Relaxed surfaces of Bi2B6O9 (C2)

Miller indices refer to the conventional cell with roughly a = 7.6 Å, b = 4.4 Å, c = 13.9 Å, beta = 100.5°. A slab's termination, or an adsorbate's site, needn't be the most stable one. Unless it was free, the lattice is the bulk crystal's, which may come from another functional.

A (001) slab (6 B, 2 Bi and 9 O atoms), relaxed in r2SCAN+rVV10 with the first 2 atoms held:
17
Lattice="4.3528 0 0 -2.1764 3.7701 0 0 0 25.7139" pbc="T T F"
Bi -1.234 3.756 13.432
Bi 0.942 2.498 15.132
O 0.857 0 7.126
B 1.387 1.253 7.204
O 2.744 1.424 7.233
O 0.568 2.347 7.232
B -0.79 2.518 7.204
B 2.961 1.253 10.105
O 1.604 1.423 10.071
O -0.573 2.346 10.07
B 0.784 2.517 10.107
O 3.491 0 10.185
O 3.917 0.154 18.473
O 1.741 1.076 18.474
B 3.095 1.243 18.469
O -0.725 2.5 18.47
B -1.258 3.757 18.468

A (001) slab (6 B, 2 Bi and 9 O atoms), relaxed in r2SCAN+rVV10 with the first 5 atoms held:
17
Lattice="4.3528 0 0 -2.1764 3.7701 0 0 0 25.3356" pbc="T T F"
B 2.954 1.252 13.093
O 1.597 1.424 13.054
O -0.579 2.345 13.054
B 0.778 2.517 13.095
O 1.307 3.77 13.178
O 1.306 3.763 7.211
B 2.954 1.245 7.298
O 1.597 1.417 7.328
O -0.579 2.338 7.337
B 0.777 2.51 7.298
B 1.362 1.244 10.198
O 2.723 1.416 10.196
O 0.546 2.344 10.197
B -0.814 2.515 10.197
O -1.349 3.765 10.197
Bi -1.272 3.744 16.432
Bi 0.904 2.487 18.125
